Relaxed point defects in NdScCs2Te4 (Pmma)

Each is one defect in a periodic cell, named by the atoms that it adds and removes. Nearby atoms may have rearranged, and its site needn't be the most stable one. Unless it was free, the lattice is the bulk crystal's, which may come from another functional.

One interstitial Sc atom (Cs16Nd8Sc9Te32, charge +2, atomic moments summing to 0.7 μB), relaxed in r2SCAN:
65
Lattice="0 9.0151 -7.8248 0 -9.0151 -7.8248 -17.7861 0 0" pbc="T T T"
Cs -13.013 -0.002 -13.006
Sc -16.549 0.002 -12.879
Te -7.238 -0.003 -12.938
Te -1.517 -0.001 -12.917
Sc -8.847 -2.257 -11.741
Sc -8.847 2.252 -11.741
Sc -0.13 -2.567 -11.624
Sc -0.133 2.566 -11.628
Te -10.474 -4.505 -10.569
Te -10.473 4.5 -10.569
Te -16.135 -4.576 -10.53
Cs -4.497 -4.485 -10.461
Te -10.465 -0.003 -10.534
Cs -4.466 -0.002 -10.512
Cs -4.497 4.482 -10.461
Te -16.134 4.572 -10.53
Te -15.942 -0.009 -10.265
Te -7.17 -6.759 -9.265
Te -1.752 -6.706 -9.3
Te -7.165 -2.236 -9.266
Te -7.165 2.234 -9.266
Te -1.754 6.706 -9.3
Te -7.169 6.756 -9.265
Cs -13.212 -6.776 -9.162
Te -1.743 -2.233 -9.222
Te -1.741 2.232 -9.222
Cs -13.213 6.772 -9.161
Cs -13.206 -2.314 -9.094
Cs -13.208 2.308 -9.095
Nd -0.045 -4.454 -7.851
Nd -0.045 4.453 -7.851
Nd -8.851 -4.492 -7.84
Nd -8.863 -0.001 -7.803
Nd -8.85 4.489 -7.84
Nd -0.033 -0.001 -7.695
Cs -4.502 -6.755 -6.52
Cs -4.531 -2.222 -6.505
Cs -4.53 2.22 -6.505
Cs -4.503 6.753 -6.519
Te -16.054 -6.718 -6.443
Te -10.543 -6.74 -6.403
Te -16.076 -2.275 -6.387
Te -10.554 -2.262 -6.378
Te -16.075 2.274 -6.388
Te -10.554 2.26 -6.379
Te -16.057 6.718 -6.439
Te -10.543 6.739 -6.404
Cs -13.275 -0.001 -5.251
Cs -13.269 -4.501 -5.186
Cs -13.268 4.499 -5.187
Te -7.249 -4.51 -5.1
Te -1.695 -4.423 -5.129
Te -7.254 -0.002 -5.083
Te -1.663 -0.001 -5.05
Te -1.692 4.424 -5.127
Te -7.248 4.505 -5.1
Sc -17.783 -2.244 -3.958
Sc -17.782 2.241 -3.958
Sc -8.86 -2.258 -3.912
Sc -8.861 2.253 -3.913
Te -16.095 -0.002 -2.801
Te -10.49 -0.003 -2.747
Cs -4.497 -0.001 -2.627
Nd -0.13 -0.001 -0.366
Nd -8.858 -0.001 -0.022

Te in place of one Cs atom (Cs15Nd8Sc8Te33, charge +1), loosely relaxed in r2SCAN:
64
Lattice="0 9.0151 -7.8248 0 -9.0151 -7.8248 -17.7861 0 0" pbc="T T T"
Te -7.323 -0.014 -12.883
Te -1.565 -0.013 -12.88
Te -13.348 0.441 -12.131
Sc -17.753 -2.394 -11.876
Sc -8.922 -2.39 -11.879
Sc -17.749 2.334 -11.838
Sc -8.936 2.333 -11.838
Te -15.879 0.012 -10.732
Te -10.798 0.017 -10.729
Te -16.145 -4.569 -10.583
Te -10.533 -4.568 -10.585
Te -16.154 4.538 -10.576
Te -10.528 4.536 -10.578
Cs -4.447 -0.045 -10.452
Cs -4.449 4.394 -10.452
Cs -4.446 -4.407 -10.411
Te -7.173 -6.749 -9.263
Te -1.719 -6.748 -9.259
Te -7.366 -2.195 -9.329
Te -1.523 -2.193 -9.328
Te -7.309 2.167 -9.324
Te -1.585 2.165 -9.322
Te -7.148 6.735 -9.295
Te -1.744 6.734 -9.292
Cs -13.338 -6.864 -9.075
Cs -13.335 -2.353 -9.13
Cs -13.338 6.875 -9.034
Cs -13.337 2.498 -8.937
Nd -8.891 4.499 -7.86
Nd -0.002 4.497 -7.858
Nd -17.74 -4.521 -7.841
Nd -8.939 -4.523 -7.844
Nd -8.857 8.987 -7.841
Nd -0.035 8.986 -7.841
Nd -17.72 0.005 -7.691
Nd -8.963 0.004 -7.7
Cs -4.447 -2.274 -6.592
Cs -4.446 2.236 -6.599
Cs -4.449 -6.822 -6.5
Cs -4.447 6.793 -6.515
Te -16.051 -6.828 -6.418
Te -10.629 -6.827 -6.419
Te -16.035 -2.287 -6.375
Te -10.644 -2.286 -6.379
Te -10.614 2.287 -6.353
Te -16.104 6.756 -6.44
Te -10.575 6.756 -6.44
Te -16.064 2.286 -6.349
Cs -13.337 -4.609 -5.171
Cs -13.34 0.006 -5.165
Cs -13.339 4.7 -5.186
Te -7.257 -4.511 -5.139
Te -1.637 -4.51 -5.139
Te -7.259 -0.017 -5.131
Te -1.638 -0.017 -5.127
Te -7.233 4.473 -5.122
Te -1.659 4.47 -5.121
Sc -17.776 -2.273 -3.904
Sc -8.902 -2.276 -3.909
Sc -17.783 2.235 -3.889
Sc -8.898 2.233 -3.891
Te -16.185 -0.017 -2.737
Te -10.492 -0.017 -2.739
Cs -4.447 0.011 -2.661

Te in place of one Cs atom (Cs15Nd8Sc8Te33, charge -1), loosely relaxed in r2SCAN:
64
Lattice="0 9.0151 -7.8248 0 -9.0151 -7.8248 -17.7861 0 0" pbc="T T T"
Te -7.148 -0.157 -12.989
Te -1.711 0.006 -12.934
Cs -13.37 0.056 -12.829
Sc -8.87 -2.374 -11.752
Sc -8.755 1.928 -11.814
Sc -0.052 -2.222 -11.715
Sc -0.057 2.266 -11.721
Te -10.127 4.385 -10.999
Te -16.175 -4.485 -10.581
Te -10.424 -0.117 -10.59
Te -16.286 4.537 -10.561
Te -10.561 -4.54 -10.547
Cs -4.494 -4.549 -10.494
Te -16.262 0.014 -10.547
Cs -4.492 4.484 -10.459
Cs -4.465 -0.047 -10.427
Te -1.748 -6.753 -9.252
Te -7.201 2.186 -9.26
Te -1.763 2.254 -9.251
Te -7.238 6.678 -9.256
Te -7.171 -6.796 -9.18
Te -7.18 -2.338 -9.226
Te -1.757 -2.281 -9.241
Te -12.056 3.617 -9.157
Te -1.752 6.764 -9.247
Cs -13.386 -6.742 -9.138
Cs -13.385 -2.102 -9.134
Cs -13.507 6.943 -9.057
Nd -9.204 4.369 -7.918
Nd -0.044 -9.004 -7.818
Nd -8.943 -4.555 -7.816
Nd -0.011 -4.512 -7.84
Nd -8.895 -0.053 -7.834
Nd -0.048 -0.005 -7.811
Nd -0.029 4.504 -7.818
Nd -8.902 8.93 -7.843
Cs -4.449 6.672 -6.567
Cs -4.462 -6.759 -6.49
Cs -4.46 -2.293 -6.514
Cs -4.455 2.269 -6.547
Te -10.606 -6.874 -6.418
Te -16.11 -6.757 -6.381
Te -16.114 -2.273 -6.378
Te -10.618 -2.263 -6.387
Te -16.177 2.244 -6.376
Te -16.139 6.781 -6.354
Te -10.606 6.753 -6.341
Te -10.484 2.076 -6.152
Cs -13.347 4.407 -5.396
Cs -13.397 0.034 -5.285
Te -7.298 4.448 -5.175
Te -7.32 -4.526 -5.068
Te -1.691 -4.51 -5.122
Te -7.158 0.015 -5.111
Te -1.718 -0.001 -5.094
Te -1.683 4.526 -5.09
Cs -13.36 -4.597 -4.964
Sc -8.793 -2.041 -3.952
Sc -0.062 -2.266 -3.907
Sc -0.057 2.266 -3.937
Sc -8.832 2.266 -3.849
Te -16.226 0.025 -2.752
Te -10.542 -0.051 -2.72
Cs -4.476 -0.029 -2.568

Te in place of one Cs atom (Cs15Nd8Sc8Te33, charge -3), relaxed in r2SCAN:
64
Lattice="0 9.0151 -7.8248 0 -9.0151 -7.8248 -17.7861 0 0" pbc="T T T"
Te -7.163 -0.016 -13.006
Te -1.733 -0.013 -13.003
Cs -13.343 0.199 -12.621
Sc -8.827 -2.246 -11.752
Sc -0.067 -2.243 -11.751
Sc -8.751 2.247 -11.757
Sc -0.144 2.247 -11.757
Te -16.158 -4.478 -10.589
Te -10.524 -4.48 -10.591
Te -16.412 0.009 -10.599
Te -10.269 0.008 -10.602
Te -16.417 4.494 -10.603
Te -10.266 4.492 -10.604
Cs -4.449 -0.048 -10.491
Cs -4.449 4.55 -10.487
Cs -4.449 -4.541 -10.409
Te -7.16 -6.768 -9.214
Te -1.735 -6.766 -9.213
Te -7.132 -2.288 -9.243
Te -1.763 -2.287 -9.243
Te -7.069 2.248 -9.244
Te -1.825 2.25 -9.243
Te -7.134 6.789 -9.241
Te -1.761 6.79 -9.241
Cs -13.341 -6.765 -9.149
Cs -13.342 -1.681 -9.12
Cs -13.341 6.189 -9.119
Te -13.342 2.249 -9.036
Nd -8.914 -4.501 -7.853
Nd -17.768 -4.5 -7.85
Nd -8.833 -0.004 -7.815
Nd -0.064 -0.004 -7.812
Nd -8.832 4.503 -7.816
Nd -0.063 4.505 -7.815
Cs -4.448 -6.765 -6.54
Cs -4.449 -2.228 -6.545
Cs -4.449 2.25 -6.495
Cs -4.448 6.739 -6.545
Te -16.115 -6.759 -6.387
Te -10.565 -6.759 -6.387
Te -16.096 -2.265 -6.377
Te -10.586 -2.266 -6.377
Te -16.095 6.763 -6.376
Te -10.585 6.762 -6.378
Te -16.335 2.252 -6.315
Te -10.347 2.251 -6.315
Cs -13.341 0.223 -5.545
Cs -13.342 4.282 -5.545
Te -7.17 -4.498 -5.18
Te -1.728 -4.498 -5.177
Te -7.16 -0.013 -5.089
Te -1.739 -0.009 -5.087
Te -7.164 4.518 -5.087
Te -1.731 4.517 -5.085
Cs -13.342 -4.707 -4.798
Sc -8.825 -2.269 -3.927
Sc -0.07 -2.266 -3.926
Sc -8.826 2.246 -3.881
Sc -0.071 2.252 -3.881
Te -16.156 -0.031 -2.765
Te -10.527 -0.033 -2.766
Cs -4.449 0.029 -2.585
Nd -17.764 -0.011 -0.024
Nd -8.917 -0.012 -0.025

Te in place of one Cs atom (Cs15Nd8Sc8Te33, charge -2, atomic moments summing to 0.6 μB), relaxed in r2SCAN:
64
Lattice="0 9.0151 -7.8248 0 -9.0151 -7.8248 -17.7861 0 0" pbc="T T T"
Te -7.188 -0.012 -12.987
Te -1.707 -0.012 -12.988
Cs -13.341 0.148 -12.704
Sc -8.837 -2.254 -11.751
Sc -8.777 2.249 -11.753
Sc -0.12 2.249 -11.752
Sc -0.058 -2.253 -11.749
Te -16.15 -4.484 -10.591
Te -10.532 -4.484 -10.592
Te -16.372 0.001 -10.59
Te -10.309 0 -10.59
Te -16.374 4.501 -10.588
Te -10.307 4.501 -10.588
Cs -4.45 -0.035 -10.487
Cs -4.449 4.538 -10.483
Cs -4.45 -4.545 -10.42
Te -7.145 -2.289 -9.251
Te -7.091 2.249 -9.25
Te -7.178 -6.765 -9.232
Te -1.718 -6.765 -9.231
Te -1.751 -2.29 -9.25
Te -1.805 2.249 -9.249
Te -7.146 6.792 -9.249
Te -1.75 6.792 -9.247
Cs -13.341 -6.764 -9.138
Cs -13.341 -1.805 -9.119
Te -13.341 2.255 -9.054
Cs -13.341 6.313 -9.118
Nd -17.762 -4.505 -7.847
Nd -8.92 -4.505 -7.848
Nd -8.832 -0.01 -7.815
Nd -0.064 -0.01 -7.815
Nd -8.83 4.51 -7.815
Nd -0.065 4.511 -7.816
Cs -4.449 -6.768 -6.54
Cs -4.449 -2.236 -6.536
Cs -4.449 2.249 -6.504
Cs -4.449 6.745 -6.536
Te -16.109 -6.759 -6.375
Te -10.573 -6.76 -6.376
Te -16.095 -2.261 -6.376
Te -10.589 -2.261 -6.377
Te -16.096 6.759 -6.378
Te -10.589 6.757 -6.378
Te -16.287 2.251 -6.346
Te -10.397 2.25 -6.346
Cs -13.34 0.179 -5.466
Cs -13.34 4.326 -5.465
Te -7.191 -4.499 -5.161
Te -1.705 -4.499 -5.161
Te -7.18 -0.01 -5.083
Te -1.715 -0.009 -5.084
Te -7.184 4.511 -5.084
Te -1.709 4.511 -5.084
Cs -13.341 -4.659 -4.879
Sc -8.838 -2.259 -3.925
Sc -0.058 -2.258 -3.923
Sc -8.848 2.249 -3.896
Sc -0.049 2.25 -3.895
Te -16.15 -0.027 -2.765
Te -10.531 -0.027 -2.765
Cs -4.45 0.034 -2.6
Nd -17.76 -0.006 -0.021
Nd -8.922 -0.007 -0.02

Te in place of one Nd atom (Cs16Nd7Sc8Te33, charge -1), relaxed in r2SCAN:
64
Lattice="0 9.0151 -7.8248 0 -9.0151 -7.8248 -17.7861 0 0" pbc="T T T"
Te -0.002 0 -15.643
Te -1.466 -0.08 -12.998
Cs -13.389 0 -13.04
Te -7.246 0.004 -12.926
Sc -8.908 -2.243 -11.751
Sc -17.633 -2.344 -11.747
Sc -17.755 2.225 -11.737
Sc -8.887 2.257 -11.733
Cs -4.536 -4.262 -10.624
Te -10.533 0.01 -10.557
Te -16.132 4.502 -10.594
Te -10.556 4.516 -10.577
Te -16.151 -4.592 -10.456
Te -10.481 -4.512 -10.51
Te -16.099 0.017 -10.511
Cs -4.387 0.067 -10.539
Cs -4.397 4.571 -10.395
Te -1.975 -6.427 -9.558
Te -7.16 -6.753 -9.263
Te -7.197 -2.216 -9.266
Te -1.693 -2.187 -9.311
Te -7.18 2.261 -9.256
Te -1.657 2.292 -9.254
Te -7.194 6.758 -9.264
Cs -13.377 -2.269 -9.159
Te -1.599 6.834 -9.206
Cs -13.383 -6.81 -9.089
Cs -13.361 2.274 -9.092
Cs -13.477 6.8 -9.052
Nd -0.147 -4.554 -7.887
Nd -8.853 -4.504 -7.803
Nd -17.783 -0.001 -7.826
Nd -8.89 -0.003 -7.825
Nd -17.634 4.548 -7.764
Nd -8.928 4.507 -7.845
Cs -4.303 -6.801 -6.595
Cs -4.42 -2.276 -6.556
Cs -4.401 6.809 -6.563
Cs -4.408 2.268 -6.49
Te -16.18 -6.831 -6.442
Te -10.586 -6.757 -6.388
Te -16.126 -2.296 -6.398
Te -10.605 -2.262 -6.391
Te -10.583 2.213 -6.389
Te -10.627 6.755 -6.387
Te -16.085 2.185 -6.34
Te -15.81 6.43 -6.097
Cs -13.386 -4.567 -5.255
Te -1.632 4.588 -5.199
Te -7.227 -4.516 -5.074
Te -1.651 -4.501 -5.054
Cs -13.4 -0.07 -5.113
Te -7.248 -0.01 -5.094
Te -1.688 -0.018 -5.138
Te -7.295 4.513 -5.134
Cs -13.262 4.267 -5.034
Sc -8.894 -2.257 -3.918
Sc -0.025 -2.214 -3.914
Sc -8.874 2.244 -3.901
Sc -0.148 2.335 -3.908
Te -10.533 -0.005 -2.723
Te -16.314 0.079 -2.652
Cs -4.395 -0.005 -2.615
Nd -8.89 -0.001 0

Te in place of one Sc atom (Cs16Nd8Sc7Te33, charge +1), relaxed in r2SCAN:
64
Lattice="0 9.0151 -7.8248 0 -9.0151 -7.8248 -17.7861 0 0" pbc="T T T"
Cs -13.314 -0.002 -13.017
Te -7.263 0.005 -12.918
Te -1.637 -0.028 -12.94
Sc -17.777 -2.295 -11.733
Sc -8.892 -2.247 -11.739
Te -0.008 2.247 -11.739
Sc -8.893 2.256 -11.739
Te -16.132 -4.513 -10.569
Te -10.516 -4.501 -10.564
Te -10.52 0.004 -10.557
Te -10.52 4.508 -10.558
Te -16.143 -0.037 -10.538
Cs -4.467 -0.003 -10.458
Te -16.144 4.547 -10.538
Cs -4.467 4.514 -10.455
Cs -4.468 -4.503 -10.446
Te -7.196 -6.76 -9.267
Te -1.703 -6.761 -9.274
Te -7.188 -2.254 -9.266
Te -1.714 -2.248 -9.262
Te -7.192 2.254 -9.261
Te -7.186 6.762 -9.267
Te -1.714 6.756 -9.262
Cs -13.268 -6.761 -9.159
Te -1.718 2.254 -9.225
Cs -13.28 -2.262 -9.132
Cs -13.298 2.255 -9.122
Cs -13.28 6.775 -9.132
Nd -17.784 -4.489 -7.889
Nd -8.892 -4.504 -7.827
Nd -8.892 -0.003 -7.826
Nd 0.001 -0.021 -7.763
Nd -17.783 4.533 -7.764
Nd -8.892 4.513 -7.826
Cs -4.49 -6.761 -6.534
Cs -4.503 -2.244 -6.52
Cs -4.514 2.254 -6.495
Cs -4.503 6.757 -6.519
Te -16.067 -6.763 -6.433
Te -10.594 -6.76 -6.392
Te -16.071 -2.26 -6.389
Te -10.596 -2.254 -6.386
Te -16.082 2.255 -6.384
Te -10.589 2.255 -6.39
Te -16.067 6.771 -6.387
Te -10.598 6.762 -6.385
Cs -13.313 -4.504 -5.196
Cs -13.314 -0.003 -5.208
Cs -13.315 4.513 -5.209
Te -7.263 -4.509 -5.094
Te -1.637 -4.474 -5.11
Te -7.268 -0.002 -5.091
Te -1.654 0.006 -5.092
Te -7.267 4.514 -5.09
Te -1.655 4.506 -5.086
Sc -8.892 -2.257 -3.914
Sc -17.775 -2.215 -3.909
Sc -8.892 2.256 -3.916
Sc -0.005 2.255 -3.922
Te -16.129 0.013 -2.743
Te -10.515 -0.002 -2.739
Cs -4.469 -0.004 -2.621
Nd -17.781 -0.019 -0.069
Nd -8.892 -0.003 -0.002

Te in place of one Sc atom (Cs16Nd8Sc7Te33, charge -1), loosely relaxed in r2SCAN:
64
Lattice="0 9.0151 -7.8248 0 -9.0151 -7.8248 -17.7861 0 0" pbc="T T T"
Te -1.731 -0.357 -13.079
Cs -13.383 0.04 -12.983
Te -7.237 0.001 -12.925
Sc -8.901 -2.225 -11.745
Te -1.519 2.247 -11.734
Sc -8.883 2.253 -11.739
Sc -17.651 -2.317 -11.643
Te -16.11 -4.585 -10.598
Te -10.498 -4.502 -10.567
Te -10.528 0.011 -10.551
Te -10.529 4.494 -10.554
Cs -4.41 -4.49 -10.451
Te -16.061 -0.242 -10.454
Cs -4.431 -0.01 -10.466
Cs -4.428 4.513 -10.461
Te -16.077 4.738 -10.458
Te -7.163 -6.763 -9.28
Te -1.702 -6.763 -9.25
Te -7.202 -2.25 -9.28
Te -7.2 6.754 -9.276
Cs -13.262 -6.768 -9.244
Te -1.67 -2.286 -9.244
Cs -13.475 2.251 -9.214
Te -7.171 2.252 -9.25
Te -1.674 6.792 -9.236
Cs -13.306 -2.385 -9.076
Cs -13.309 6.886 -9.083
Te -1.874 2.243 -8.821
Nd -17.673 -8.959 -7.861
Nd -17.677 -4.565 -7.855
Nd -8.877 -9.004 -7.826
Nd -8.877 -4.519 -7.828
Nd -17.686 -0.08 -7.824
Nd -8.907 0.004 -7.829
Nd -8.907 4.502 -7.83
Nd -17.692 4.581 -7.824
Te -15.924 -6.76 -6.623
Cs -4.52 -2.092 -6.614
Cs -4.517 6.62 -6.603
Cs -4.428 -6.758 -6.518
Te -10.586 -6.758 -6.39
Te -16.028 -2.282 -6.358
Te -10.586 -2.275 -6.387
Te -16.048 2.252 -6.405
Te -10.617 2.254 -6.4
Te -16.032 6.783 -6.362
Te -10.588 6.781 -6.392
Cs -4.555 2.255 -6.304
Te -1.732 -4.142 -5.259
Cs -13.382 -4.553 -5.156
Cs -13.33 -0.009 -5.221
Cs -13.332 4.517 -5.221
Te -7.24 -4.506 -5.102
Te -7.286 -0.013 -5.078
Te -1.614 0.008 -5.104
Te -7.286 4.524 -5.079
Te -1.615 4.502 -5.104
Sc -0.016 2.253 -3.966
Sc -8.899 -2.282 -3.918
Sc -8.901 2.254 -3.919
Sc -17.657 -2.198 -3.824
Te -16.109 0.076 -2.775
Te -10.496 -0.008 -2.741
Cs -4.409 -0.018 -2.632

Te in place of one Sc atom (Cs16Nd8Sc7Te33, charge -3), relaxed in r2SCAN:
64
Lattice="0 9.0151 -7.8248 0 -9.0151 -7.8248 -17.7861 0 0" pbc="T T T"
Te -1.655 -0.414 -13.151
Cs -13.412 0.065 -13.031
Te -7.241 -0.017 -12.935
Sc -17.65 -2.317 -11.738
Sc -8.923 -2.22 -11.734
Sc -8.871 2.233 -11.731
Te -1.469 1.655 -10.845
Te -16.101 -4.586 -10.614
Te -10.505 -4.527 -10.565
Te -10.544 4.474 -10.56
Cs -4.282 4.493 -10.57
Te -15.886 -0.374 -10.485
Te -10.544 0 -10.544
Te -16.015 4.808 -10.519
Cs -4.359 -4.476 -10.418
Cs -4.456 -0.079 -10.43
Cs -13.331 -6.779 -9.323
Te -7.15 -6.781 -9.269
Te -1.7 -6.746 -9.269
Te -7.232 -2.273 -9.259
Te -1.695 -2.287 -9.342
Cs -13.557 2.257 -9.295
Te -7.184 6.73 -9.273
Te -1.638 6.839 -9.337
Te -7.173 2.249 -9.221
Cs -13.369 6.922 -9.104
Cs -13.349 -2.489 -9.04
Te -2.23 2.643 -8.28
Nd -0.159 0.2 -8.193
Nd -17.669 -8.929 -7.869
Nd -17.676 4.637 -7.914
Nd -17.728 -4.462 -7.799
Nd -8.873 -4.541 -7.814
Nd -8.91 -0.007 -7.827
Nd -8.907 4.501 -7.834
Te -15.867 -6.717 -6.698
Cs -4.378 -2.038 -6.657
Cs -4.318 6.486 -6.678
Te -16.109 -2.099 -6.522
Te -16.068 2.271 -6.53
Te -10.581 -6.772 -6.393
Te -10.578 -2.285 -6.382
Te -10.603 2.247 -6.397
Te -15.974 6.801 -6.425
Te -10.597 6.777 -6.393
Cs -4.093 -6.799 -6.303
Cs -4.653 2.218 -5.9
Te -1.729 -4.104 -5.322
Cs -13.415 0 -5.297
Cs -13.474 -4.443 -5.232
Te -1.581 0.074 -5.164
Cs -13.399 4.507 -5.249
Te -7.236 -4.54 -5.099
Te -7.324 -0.075 -5.058
Te -7.326 4.555 -5.062
Te -1.549 4.506 -5.041
Sc -17.739 -2.205 -4.029
Sc -17.759 2.257 -3.99
Sc -8.902 -2.325 -3.908
Sc -8.912 2.238 -3.898
Te -16.105 0.068 -2.836
Te -10.502 -0.024 -2.747
Cs -4.332 -0.047 -2.617
Nd -8.865 -0.008 -0.007

Te in place of one Sc atom (Cs16Nd8Sc7Te33, charge -2, atomic moments summing to 0.6 μB), loosely relaxed in r2SCAN:
64
Lattice="0 9.0151 -7.8248 0 -9.0151 -7.8248 -17.7861 0 0" pbc="T T T"
Te -1.676 -0.373 -13.057
Cs -13.379 0.075 -13.05
Te -7.233 -0.004 -12.93
Sc -17.622 -2.359 -11.701
Sc -8.915 -2.219 -11.74
Sc -8.867 2.244 -11.736
Te -1.27 1.777 -11.044
Te -16.118 -4.624 -10.605
Te -10.493 -4.526 -10.561
Te -10.532 0.001 -10.553
Te -10.54 4.478 -10.561
Te -15.836 -0.445 -10.474
Cs -4.315 4.507 -10.54
Te -16.102 4.727 -10.516
Cs -4.385 -4.468 -10.443
Cs -4.435 0.013 -10.428
Cs -13.318 -6.794 -9.284
Te -7.146 -6.773 -9.27
Te -1.716 -6.743 -9.277
Te -7.21 -2.248 -9.275
Te -1.684 -2.249 -9.35
Cs -13.506 2.238 -9.279
Te -7.186 6.738 -9.271
Te -1.69 6.843 -9.256
Te -7.173 2.262 -9.216
Cs -13.366 6.858 -9.129
Cs -13.301 -2.53 -9.013
Te -2.156 2.457 -8.425
Nd -0.022 0.121 -8.115
Nd -17.672 -8.908 -7.884
Nd -17.685 4.648 -7.874
Nd -17.749 -4.475 -7.797
Nd -8.854 -4.525 -7.818
Nd -8.914 0 -7.829
Nd -8.916 4.51 -7.832
Te -15.908 -6.714 -6.654
Cs -4.425 -2.032 -6.661
Cs -4.431 6.574 -6.615
Te -16.098 -2.139 -6.473
Te -16.055 2.279 -6.504
Te -10.569 -6.75 -6.394
Cs -4.203 -6.764 -6.39
Te -10.569 -2.281 -6.376
Te -10.611 2.253 -6.399
Te -16 6.816 -6.416
Te -10.598 6.793 -6.398
Cs -4.669 2.237 -6.025
Te -1.77 -4.089 -5.329
Cs -13.387 0.006 -5.274
Cs -13.452 -4.463 -5.202
Te -1.59 0.062 -5.167
Cs -13.373 4.537 -5.225
Te -7.225 -4.528 -5.095
Te -7.327 -0.062 -5.061
Te -7.328 4.547 -5.067
Te -1.6 4.486 -5.097
Sc -17.782 -2.215 -4.004
Sc -17.784 2.243 -3.991
Sc -8.897 -2.315 -3.906
Sc -8.917 2.235 -3.899
Te -16.127 0.045 -2.821
Te -10.507 -0.028 -2.739
Cs -4.361 -0.043 -2.649
Nd -8.865 0.004 -0.007

Cs in place of one Te atom (Cs17Nd8Sc8Te31, charge +1, atomic moments summing to 1.2 μB), relaxed in r2SCAN:
64
Lattice="0 9.0151 -7.8248 0 -9.0151 -7.8248 -17.7861 0 0" pbc="T T T"
Nd -17.758 0.001 -15.643
Nd -8.876 0 -15.643
Cs -13.159 0 -13.199
Te -7.27 0 -12.902
Te -1.472 0 -12.834
Sc -0.284 -2.758 -11.996
Sc -0.282 2.757 -11.998
Sc -8.88 -2.272 -11.751
Sc -8.88 2.273 -11.752
Te -16.101 -4.449 -10.587
Cs -16.158 -0.003 -10.595
Te -16.102 4.451 -10.587
Te -10.494 -4.529 -10.55
Te -10.585 0 -10.543
Cs -4.419 0 -10.488
Te -10.494 4.53 -10.55
Cs -4.407 -4.483 -10.395
Cs -4.406 4.484 -10.395
Te -1.523 -2.143 -9.353
Te -1.519 2.143 -9.355
Te -7.184 -2.234 -9.287
Te -7.184 2.234 -9.287
Cs -13.351 -6.75 -9.15
Te -7.166 -6.747 -9.228
Te -1.687 -6.743 -9.203
Te -7.166 6.746 -9.228
Te -1.686 6.744 -9.203
Cs -13.35 6.751 -9.15
Cs -13.089 -2.424 -9.022
Cs -13.091 2.424 -9.023
Nd -17.733 -4.463 -7.873
Nd -17.733 4.463 -7.875
Nd -8.844 -4.491 -7.809
Nd -8.878 0 -7.814
Nd -8.844 4.491 -7.809
Nd -0.298 -0.001 -7.332
Cs -4.564 -2.165 -6.573
Cs -4.565 2.164 -6.573
Cs -4.428 -6.779 -6.483
Te -16.053 -2.167 -6.463
Te -16.054 2.168 -6.463
Cs -4.428 6.779 -6.483
Te -10.579 -6.726 -6.404
Te -10.553 -2.248 -6.35
Te -10.552 2.248 -6.35
Te -10.579 6.727 -6.403
Te -16.079 -6.741 -6.304
Te -16.081 6.741 -6.302
Te -1.818 -4.227 -5.258
Te -1.819 4.227 -5.26
Cs -13.309 -4.451 -5.203
Cs -13.301 0 -5.155
Cs -13.309 4.451 -5.202
Te -7.222 -4.508 -5.071
Te -7.222 4.508 -5.071
Te -7.255 0 -5.05
Te -1.788 0 -4.809
Sc -8.861 -2.247 -3.875
Sc -8.861 2.248 -3.875
Sc -17.761 -2.239 -3.843
Sc -17.761 2.243 -3.842
Te -16.087 0 -2.681
Te -10.511 0 -2.705
Cs -4.491 0 -2.461

Cs in place of one Te atom (Cs17Nd8Sc8Te31, charge +3), relaxed in r2SCAN:
64
Lattice="0 9.0151 -7.8248 0 -9.0151 -7.8248 -17.7861 0 0" pbc="T T T"
Nd -17.778 0.001 -15.607
Nd -8.873 0 -15.645
Cs -13.117 0 -13.206
Te -7.275 0.001 -12.899
Te -1.494 0.001 -12.816
Sc -0.326 -2.708 -12.009
Sc -0.328 2.707 -12.011
Sc -8.883 -2.265 -11.75
Sc -8.881 2.268 -11.751
Te -16.161 -4.469 -10.64
Te -10.485 -4.527 -10.554
Cs -16.038 0.001 -10.591
Te -10.584 0 -10.552
Te -16.161 4.469 -10.64
Te -10.484 4.527 -10.553
Cs -4.495 0 -10.472
Cs -4.475 -4.482 -10.397
Cs -4.475 4.482 -10.396
Te -1.504 -2.141 -9.372
Te -1.504 2.141 -9.371
Te -7.188 -2.234 -9.29
Te -7.188 2.234 -9.29
Te -7.168 -6.746 -9.235
Te -1.653 -6.74 -9.215
Te -7.167 6.746 -9.234
Te -1.653 6.741 -9.215
Cs -13.229 -6.752 -9.148
Cs -13.229 6.751 -9.148
Cs -13.032 -2.41 -9.022
Cs -13.032 2.409 -9.024
Nd -17.72 -4.45 -7.9
Nd -17.72 4.45 -7.9
Nd -8.844 -4.49 -7.81
Nd -8.88 0 -7.817
Nd -8.844 4.49 -7.809
Nd -0.286 0 -7.358
Cs -4.647 -2.184 -6.563
Cs -4.648 2.184 -6.563
Cs -4.535 -6.779 -6.488
Cs -4.535 6.779 -6.486
Te -10.575 -6.726 -6.403
Te -16.074 -2.166 -6.438
Te -16.074 2.166 -6.438
Te -10.575 6.726 -6.403
Te -16.113 -6.735 -6.262
Te -10.549 -2.247 -6.344
Te -10.549 2.247 -6.345
Te -16.114 6.737 -6.261
Cs -13.242 -4.455 -5.204
Te -1.773 -4.221 -5.249
Cs -13.237 0 -5.163
Te -1.772 4.223 -5.248
Cs -13.243 4.455 -5.204
Te -7.227 -4.511 -5.065
Te -7.256 0 -5.053
Te -7.228 4.511 -5.065
Te -1.758 -0.001 -4.812
Sc -8.857 -2.246 -3.878
Sc -8.857 2.247 -3.879
Sc -17.744 -2.202 -3.803
Sc -17.745 2.201 -3.804
Te -16.107 0 -2.67
Te -10.507 -0.001 -2.71
Cs -4.551 0 -2.475
